Relaxed surfaces of PbO (Pbcm)

Miller indices refer to the conventional cell with roughly a = 5.8 Å, b = 5.5 Å, c = 4.8 Å. A slab's termination, or an adsorbate's site, needn't be the most stable one. Unless it was free, the lattice is the bulk crystal's, which may come from another functional.

A (100) slab (12 O and 12 Pb atoms), relaxed in r2SCAN+rVV10:
24
Lattice="4.7786 0 0 0 5.5275 0 0 0 29.0526" pbc="T T F"
Pb 3.584 0.076 7.254
Pb 1.195 2.688 7.254
O 1.195 0.504 7.815
O 3.584 2.26 7.815
O 1.195 3.269 9.393
O 3.584 5.023 9.393
Pb 3.584 2.839 9.956
Pb 1.195 5.452 9.956
Pb 3.584 0.073 13.175
Pb 1.195 2.691 13.175
O 1.195 0.508 13.731
O 3.584 2.256 13.731
O 1.195 3.271 15.321
O 3.584 5.02 15.321
Pb 3.584 2.837 15.877
Pb 1.195 5.455 15.877
Pb 3.584 0.075 19.096
Pb 1.195 2.689 19.096
O 1.195 0.505 19.66
O 3.584 2.259 19.66
O 1.195 3.268 21.237
O 3.584 5.024 21.237
Pb 3.584 2.84 21.799
Pb 1.195 5.451 21.799

A (100) slab (16 O and 16 Pb atoms), relaxed in r2SCAN+rVV10 with the first 12 atoms held:
32
Lattice="4.7786 0 0 0 5.5275 0 0 0 35.002" pbc="T T F"
O 1.195 0.492 13.706
O 3.584 2.272 13.706
O 1.195 3.255 15.347
O 3.584 5.036 15.347
Pb 3.584 2.819 15.893
Pb 1.195 5.473 15.893
Pb 3.584 0.055 19.109
Pb 1.195 2.709 19.109
O 1.195 0.492 19.655
O 3.584 2.272 19.655
O 1.195 3.255 21.296
O 3.584 5.036 21.296
Pb 3.584 0.075 7.277
Pb 1.195 2.688 7.277
O 1.195 0.505 7.838
O 3.584 2.259 7.838
O 1.195 3.27 9.416
O 3.584 5.021 9.416
Pb 3.584 2.838 9.979
Pb 1.195 5.454 9.979
Pb 3.584 0.069 13.18
Pb 1.195 2.695 13.18
Pb 3.584 2.833 21.822
Pb 1.195 5.459 21.822
Pb 3.584 0.074 25.023
Pb 1.195 2.69 25.023
O 1.195 0.506 25.586
O 3.584 2.257 25.586
O 1.195 3.268 27.164
O 3.584 5.023 27.164
Pb 3.584 2.839 27.725
Pb 1.195 5.452 27.725
